Relaxed surfaces of HgCrO4 (Cmcm)

Miller indices refer to the conventional cell with roughly a = 5.7 Å, b = 8.8 Å, c = 7.1 Å. A slab's termination, or an adsorbate's site, needn't be the most stable one. Unless it was free, the lattice is the bulk crystal's, which may come from another functional.

A (112) slab (12 Cr, 12 Hg and 48 O atoms), relaxed in r2SCAN with the first 28 atoms held:
72
Lattice="10.5066 0 0 -0.9962 11.9667 0 0 0 23.5273" pbc="T T F"
O 2.35 6.986 8.753
O 7.604 6.986 8.753
O 4.035 4.58 9.408
O 9.289 4.58 9.408
O 0.025 7.883 9.743
O 5.279 7.883 9.743
O 2.729 1.68 9.906
O 7.983 1.68 9.906
Cr 1.582 7.377 10.119
Cr 6.835 7.377 10.119
O 0.911 11.106 10.138
O 6.164 11.106 10.138
Hg 2.129 3.855 10.513
Hg 7.382 3.855 10.513
Hg 4.257 9.838 10.513
Hg 9.51 9.838 10.513
Cr 2.675 0.333 10.907
Cr 7.928 0.333 10.907
O 2.35 8.571 10.887
O 7.604 8.571 10.887
O 1.528 6.03 11.12
O 6.781 6.03 11.12
O 3.236 11.794 11.283
O 8.489 11.794 11.283
O 0.222 3.131 11.618
O 5.475 3.131 11.618
O 1.907 0.724 12.272
O 7.16 0.724 12.272
O -0.407 10.775 5.497
O 4.847 10.775 5.495
O 2.728 11.693 6.678
O 7.981 11.691 6.68
Cr 4.231 11.145 6.888
Cr 9.484 11.145 6.889
O 4.739 5.741 7.081
O 9.993 5.74 7.08
O 3.929 3.119 7.162
O 9.183 3.118 7.161
Hg 2.471 1.656 7.465
Hg 7.724 1.656 7.465
Hg 4.392 7.711 7.524
Hg 9.646 7.71 7.522
O 0.846 0.398 7.649
O 6.101 0.396 7.648
O 4.17 9.717 7.899
O 9.425 9.717 7.9
Cr 4.739 4.317 7.991
Cr 9.993 4.316 7.991
O 1.019 3.834 8.299
O 6.272 3.834 8.299
O 3.238 3.876 12.725
O 8.491 3.875 12.725
Cr 4.77 3.393 13.034
Cr 10.023 3.394 13.034
O 4.342 9.961 13.126
O 9.596 9.961 13.125
O 3.407 7.314 13.376
O 8.654 7.318 13.377
Hg 5.117 -0.001 13.504
Hg 10.37 0 13.503
Hg 1.784 6.054 13.561
Hg 7.034 6.056 13.562
O 4.77 1.969 13.944
O 10.023 1.97 13.945
O 0.325 4.592 13.865
O 5.58 4.591 13.865
Cr 4.277 8.534 14.139
Cr 9.531 8.534 14.137
O 0.526 7.982 14.347
O 5.779 7.986 14.358
O 3.655 8.907 15.528
O 8.916 8.907 15.529

A (112) slab with H2O added as an adsorbate (12 Cr, 2 H, 12 Hg and 49 O atoms), relaxed in r2SCAN with the first 22 atoms held:
75
Lattice="10.5066 0 0 -0.9962 11.9667 0 0 0 23.5273" pbc="T T F"
O -0.407 10.775 5.498
O 4.847 10.775 5.497
O 2.728 11.693 6.679
O 7.981 11.691 6.681
Cr 4.231 11.145 6.889
Cr 9.484 11.145 6.891
O 4.739 5.741 7.082
O 9.993 5.74 7.081
O 3.929 3.119 7.163
O 9.183 3.118 7.162
Hg 2.471 1.656 7.467
Hg 7.724 1.656 7.467
Hg 4.392 7.711 7.525
Hg 9.646 7.71 7.524
O 6.101 0.396 7.65
O 0.846 0.398 7.651
O 4.17 9.717 7.9
O 9.425 9.717 7.902
Cr 4.739 4.317 7.992
Cr 9.993 4.316 7.992
O 1.019 3.834 8.3
O 6.272 3.834 8.3
O 2.188 7.027 8.592
O 7.416 7.055 8.566
O 4.043 4.6 9.401
O 9.296 4.602 9.402
O 0.049 7.774 9.937
O 5.292 7.814 9.934
O 2.431 1.763 10.039
O 7.717 1.774 9.98
Cr 6.867 7.336 10.048
Cr 1.626 7.308 10.068
O 0.677 11.102 10.22
O 5.914 11.126 10.209
Hg 2.087 3.831 10.543
Hg 7.337 3.844 10.516
Hg 4.183 9.837 10.491
Hg 9.46 9.822 10.491
O 2.469 8.527 10.775
O 7.726 8.544 10.753
Cr 7.766 0.367 10.921
Cr 2.506 0.343 10.965
O 1.715 5.905 11.019
O 6.946 5.928 10.988
O 8.341 11.849 11.068
O 3.091 11.85 11.085
O 0.123 3.069 11.679
O 5.387 3.08 11.673
O 1.934 0.594 12.438
O 7.194 0.68 12.382
O 8.424 3.867 12.804
O 3.189 3.801 12.86
O 9.394 9.92 13.043
Cr 4.729 3.344 13.105
Cr 9.95 3.367 13.092
O 4.131 9.95 13.07
O 8.585 7.252 13.299
O 3.287 7.291 13.391
Hg 6.987 5.987 13.518
Hg 4.029 11.937 13.489
Hg 9.105 11.931 13.473
Hg 1.719 5.999 13.579
O 0.278 4.575 13.914
O 5.542 4.571 13.913
O 4.781 1.916 14.02
O 9.927 1.947 14.005
Cr 4.185 8.531 14.09
Cr 9.385 8.516 14.06
O 5.713 8.028 14.195
O 0.388 8.035 14.326
O 7.058 11.17 14.995
H 7.319 10.258 15.218
O 8.688 8.9 15.431
O 3.661 8.895 15.523
H 7.086 11.647 15.831

A (112) slab with H2O added as an adsorbate (12 Cr, 2 H, 12 Hg and 49 O atoms), relaxed in r2SCAN with the first 22 atoms held:
75
Lattice="10.5066 0 0 -0.9962 11.9667 0 0 0 23.5273" pbc="T T F"
O -0.407 10.775 5.498
O 4.847 10.775 5.497
O 2.728 11.693 6.679
O 7.981 11.691 6.681
Cr 4.231 11.145 6.889
Cr 9.484 11.145 6.891
O 4.739 5.741 7.082
O 9.993 5.74 7.081
O 3.929 3.119 7.163
O 9.183 3.118 7.162
Hg 2.471 1.656 7.467
Hg 7.724 1.656 7.467
Hg 4.392 7.711 7.525
Hg 9.646 7.71 7.524
O 6.101 0.396 7.65
O 0.846 0.398 7.651
O 4.17 9.717 7.9
O 9.425 9.717 7.902
Cr 4.739 4.317 7.992
Cr 9.993 4.316 7.992
O 1.019 3.834 8.3
O 6.272 3.834 8.3
O 2.143 7.097 8.579
O 7.391 7.082 8.583
O 4.042 4.608 9.403
O 9.296 4.613 9.4
O -0.019 7.838 9.941
O 5.229 7.832 9.941
O 2.611 1.748 9.989
O 7.884 1.74 9.993
Cr 1.573 7.341 10.062
Cr 6.816 7.32 10.065
O 0.861 11.115 10.101
O 6.126 11.105 10.126
Hg 4.27 9.811 10.448
Hg 2.131 3.827 10.501
Hg 7.389 3.807 10.507
Hg 9.514 9.803 10.461
O 2.418 8.511 10.799
O 7.665 8.479 10.811
Cr 2.7 0.303 10.861
Cr 7.961 0.302 10.885
O 3.299 11.788 10.946
O 1.652 5.916 10.971
O 6.877 5.887 10.968
O 8.558 11.777 10.999
O 5.457 3.011 11.598
O 0.208 3.071 11.579
O 2.144 0.506 12.362
O 7.383 0.528 12.366
O 3.266 3.791 12.77
O 8.516 3.858 12.756
Cr 4.799 3.307 13.026
Cr 10.053 3.363 13.01
O 4.255 9.926 12.985
O 9.558 9.86 12.95
O 3.445 7.245 13.276
O 8.715 7.209 13.274
Hg 4.081 11.911 13.394
Hg 9.442 11.916 13.399
Hg 1.845 5.979 13.481
Hg 7.086 5.958 13.457
O 5.633 4.517 13.824
O 0.39 4.559 13.829
O 4.826 1.879 13.945
O 10.063 1.944 13.902
Cr 4.321 8.487 13.987
Cr 9.563 8.469 13.978
O 5.851 7.991 14.09
O 0.577 7.978 14.176
O 3.788 8.827 15.422
O 8.955 8.881 15.385
O 9.506 11.519 15.88
H 9.249 10.585 15.989
H 9.829 0.077 16.324

A (112) slab with H2O added as an adsorbate (12 Cr, 2 H, 12 Hg and 49 O atoms), relaxed in r2SCAN with the first 22 atoms held:
75
Lattice="10.5066 0 0 -0.9962 11.9667 0 0 0 23.5273" pbc="T T F"
O -0.407 10.775 5.498
O 4.847 10.775 5.497
O 2.728 11.693 6.679
O 7.981 11.691 6.681
Cr 4.231 11.145 6.889
Cr 9.484 11.145 6.891
O 4.739 5.741 7.082
O 9.993 5.74 7.081
O 3.929 3.119 7.163
O 9.183 3.118 7.162
Hg 2.471 1.656 7.467
Hg 7.724 1.656 7.467
Hg 4.392 7.711 7.525
Hg 9.646 7.71 7.524
O 6.101 0.396 7.65
O 0.846 0.398 7.651
O 4.17 9.717 7.9
O 9.425 9.717 7.902
Cr 4.739 4.317 7.992
Cr 9.993 4.316 7.992
O 1.019 3.834 8.3
O 6.272 3.834 8.3
O 2.155 7.045 8.598
O 7.404 7.063 8.581
O 4.04 4.602 9.401
O 9.302 4.617 9.402
O -0.001 7.814 9.944
O 5.253 7.828 9.935
O 2.57 1.766 9.997
O 7.851 1.764 9.978
Cr 1.588 7.321 10.076
Cr 6.835 7.323 10.061
O 0.843 11.115 10.125
O 6.088 11.125 10.119
Hg 2.089 3.831 10.516
Hg 7.396 3.827 10.505
Hg 4.262 9.822 10.453
Hg 9.529 9.8 10.453
O 2.432 8.517 10.776
O 7.688 8.496 10.786
Cr 2.673 0.323 10.878
Cr 7.951 0.318 10.855
O 8.543 11.795 10.916
O 1.673 5.912 11.019
O 6.901 5.899 10.985
O 3.273 11.821 10.963
O 0.141 3.032 11.599
O 5.472 3.037 11.619
O 2.12 0.532 12.371
O 7.428 0.54 12.36
O 3.241 3.725 12.767
O 8.465 3.812 12.809
O 4.37 9.95 12.944
Cr 4.781 3.297 13.033
Cr 10.004 3.309 13.04
O 9.478 9.92 12.973
O 3.442 7.329 13.224
O 8.667 7.235 13.273
Hg 4.139 11.915 13.383
Hg 9.305 11.903 13.39
Hg 1.807 6.016 13.545
Hg 7.037 5.974 13.475
O 0.349 4.487 13.838
O 10.037 1.866 13.943
O 5.539 4.553 13.875
O 4.834 1.874 13.952
Cr 4.326 8.517 13.975
Cr 9.532 8.481 13.982
O 0.557 7.984 14.104
O 5.83 7.954 14.18
H 4.072 5.131 15.092
O 8.982 8.827 15.407
O 3.712 8.9 15.367
O 3.199 5.273 15.497
H 2.919 4.403 15.804

A (112) slab with NH3 added as an adsorbate (12 Cr, 3 H, 12 Hg, 1 N and 48 O atoms), relaxed in r2SCAN with the first 22 atoms held:
76
Lattice="10.5066 0 0 -0.9962 11.9667 0 0 0 23.5273" pbc="T T F"
O -0.407 10.775 5.498
O 4.847 10.775 5.497
O 2.728 11.693 6.679
O 7.981 11.691 6.681
Cr 4.231 11.145 6.889
Cr 9.484 11.145 6.891
O 4.739 5.741 7.082
O 9.993 5.74 7.081
O 3.929 3.119 7.163
O 9.183 3.118 7.162
Hg 2.471 1.656 7.467
Hg 7.724 1.656 7.467
Hg 4.392 7.711 7.525
Hg 9.646 7.71 7.524
O 6.101 0.396 7.65
O 0.846 0.398 7.651
O 4.17 9.717 7.9
O 9.425 9.717 7.902
Cr 4.739 4.317 7.992
Cr 9.993 4.316 7.992
O 1.019 3.834 8.3
O 6.272 3.834 8.3
O 7.407 7.101 8.562
O 2.177 7.037 8.657
O 4.006 4.581 9.398
O 9.305 4.63 9.402
O 2.752 1.662 9.938
O 7.98 1.793 9.899
O 5.261 7.913 9.917
Cr 6.845 7.367 10.047
O 0.013 7.821 9.968
O 6.292 11.15 10.015
Cr 1.601 7.356 10.119
O 1.015 11.029 10.053
Hg 9.585 9.836 10.416
Hg 2.15 3.73 10.524
Hg 7.429 3.841 10.497
Hg 4.407 9.847 10.476
Cr 2.816 0.233 10.833
Cr 8.126 0.348 10.758
O 7.726 8.504 10.78
O 2.421 8.555 10.794
O 8.735 11.861 10.803
O 6.881 5.944 10.95
O 3.426 11.731 11
O 1.723 5.932 11.11
O 5.523 3.048 11.56
O 0.296 3.051 11.601
O 2.194 0.466 12.29
O 7.608 0.55 12.271
O 8.489 3.789 12.688
O 3.338 3.819 12.757
O 4.144 7.427 12.854
O 9.466 9.922 12.893
Cr 10.027 3.278 13.015
Cr 4.887 3.361 12.995
O 4.781 10.073 12.967
Hg 2.087 6.115 13.168
O 8.973 7.158 13.19
Hg 9.312 11.89 13.349
Hg 5.379 0.043 13.385
Hg 7.257 5.987 13.405
O 5.703 4.595 13.766
Cr 4.793 8.542 13.832
O 10.027 1.825 13.918
O 4.943 1.947 13.933
O 0.262 4.403 13.884
O 0.807 8.172 13.872
Cr 9.734 8.487 13.87
O 6.315 8.078 14.165
O 3.943 8.612 15.185
N 2.431 6.204 15.281
O 9.261 8.744 15.345
H 2.897 7.105 15.459
H 3.01 5.439 15.607
H 1.532 6.175 15.747

A (112) slab with NH3 added as an adsorbate (12 Cr, 3 H, 12 Hg, 1 N and 48 O atoms), relaxed in r2SCAN with the first 22 atoms held:
76
Lattice="10.5066 0 0 -0.9962 11.9667 0 0 0 23.5273" pbc="T T F"
O -0.407 10.775 5.498
O 4.847 10.775 5.497
O 2.728 11.693 6.679
O 7.981 11.691 6.681
Cr 4.231 11.145 6.889
Cr 9.484 11.145 6.891
O 4.739 5.741 7.082
O 9.993 5.74 7.081
O 3.929 3.119 7.163
O 9.183 3.118 7.162
Hg 2.471 1.656 7.467
Hg 7.724 1.656 7.467
Hg 4.392 7.711 7.525
Hg 9.646 7.71 7.524
O 6.101 0.396 7.65
O 0.846 0.398 7.651
O 4.17 9.717 7.9
O 9.425 9.717 7.902
Cr 4.739 4.317 7.992
Cr 9.993 4.316 7.992
O 1.019 3.834 8.3
O 6.272 3.834 8.3
O 7.416 7.161 8.544
O 2.155 7.113 8.595
O 4.053 4.617 9.405
O 9.263 4.58 9.397
O -0.062 7.837 9.908
O 5.227 7.86 9.885
O 2.77 1.711 9.968
O 7.943 1.754 9.968
Cr 6.842 7.426 10.025
O 6.218 11.169 10.046
Cr 1.534 7.326 10.066
O 0.996 11.105 10.102
Hg 9.608 9.815 10.428
Hg 2.192 3.802 10.507
Hg 7.342 3.891 10.521
Hg 4.264 9.757 10.459
O 7.649 8.63 10.749
Cr 8.074 0.32 10.788
O 8.662 11.83 10.817
Cr 2.834 0.29 10.862
O 1.557 5.895 10.941
O 2.352 8.467 10.864
O 6.957 6.038 10.956
O 3.422 11.741 11.014
O 0.279 3.035 11.574
O 5.715 2.974 11.753
O 2.227 0.536 12.344
O 7.582 0.502 12.394
O 3.391 4.08 12.542
O 8.602 3.88 12.718
O 4.728 9.604 12.74
O 9.64 10.069 12.917
Cr 10.122 3.386 12.991
Cr 4.895 3.594 13.039
O 8.905 7.379 13.209
Hg 5.781 0.118 13.263
O 3.651 7.131 13.263
Hg 10.399 0.057 13.375
Hg 1.973 5.989 13.433
Hg 7.239 6.211 13.452
O 5.728 4.857 13.745
O 0.455 4.599 13.764
H 2.278 11.894 13.767
O 10.126 1.971 13.947
Cr 4.483 8.441 13.917
Cr 9.759 8.628 13.929
O 0.788 8.164 14.01
O 4.741 2.426 14.128
N 3.066 11.722 14.401
O 5.923 7.923 14.454
H 3.084 10.751 14.754
H 4.028 0.437 15.15
O 3.686 9.123 15.125
O 9.231 8.959 15.369

A (112) slab (12 Cr, 12 Hg and 48 O atoms), relaxed in r2SCAN with the first 22 atoms held:
72
Lattice="10.5066 0 0 -0.9962 11.9667 0 0 0 23.5273" pbc="T T F"
O -0.407 10.775 5.498
O 4.847 10.775 5.497
O 2.728 11.693 6.679
O 7.981 11.691 6.681
Cr 4.231 11.145 6.889
Cr 9.484 11.145 6.891
O 4.739 5.741 7.082
O 9.993 5.74 7.081
O 3.929 3.119 7.163
O 9.183 3.118 7.162
Hg 2.471 1.656 7.467
Hg 7.724 1.656 7.467
Hg 4.392 7.711 7.525
Hg 9.646 7.71 7.524
O 6.101 0.396 7.65
O 0.846 0.398 7.651
O 4.17 9.717 7.9
O 9.425 9.717 7.902
Cr 4.739 4.317 7.992
Cr 9.993 4.316 7.992
O 1.019 3.834 8.3
O 6.272 3.834 8.3
O 2.16 7.052 8.575
O 7.412 7.054 8.573
O 4.045 4.606 9.402
O 9.298 4.606 9.402
O 0.02 7.813 9.935
O 5.272 7.813 9.936
O 2.512 1.762 10.003
O 7.765 1.762 10.002
Cr 1.6 7.319 10.056
Cr 6.853 7.321 10.055
O 0.773 11.106 10.159
O 6.025 11.107 10.159
Hg 2.106 3.829 10.519
Hg 7.36 3.83 10.518
Hg 4.237 9.816 10.466
Hg 9.491 9.816 10.464
O 2.455 8.508 10.772
O 7.708 8.51 10.77
Cr 2.617 0.325 10.895
Cr 7.87 0.325 10.893
O 1.675 5.904 10.988
O 6.93 5.905 10.986
O 3.21 11.829 10.966
O 8.464 11.828 10.964
O 0.157 3.046 11.63
O 5.411 3.047 11.631
O 2.082 0.548 12.392
O 7.337 0.549 12.392
O 3.224 3.808 12.813
O 8.477 3.81 12.813
O 4.164 9.947 13
O 9.415 9.947 12.999
Cr 4.758 3.33 13.061
Cr 10.011 3.33 13.061
O 3.352 7.264 13.309
O 8.603 7.266 13.307
Hg 4.021 11.929 13.419
Hg 9.27 11.928 13.419
Hg 1.769 5.984 13.521
Hg 7.02 5.987 13.521
O 0.339 4.539 13.868
O 5.59 4.541 13.868
O 4.79 1.898 13.971
O 10.04 1.897 13.97
Cr 4.215 8.517 14.021
Cr 9.472 8.517 14.017
O 0.493 8.026 14.137
O 5.743 8.027 14.15
O 3.66 8.872 15.442
O 8.925 8.869 15.442
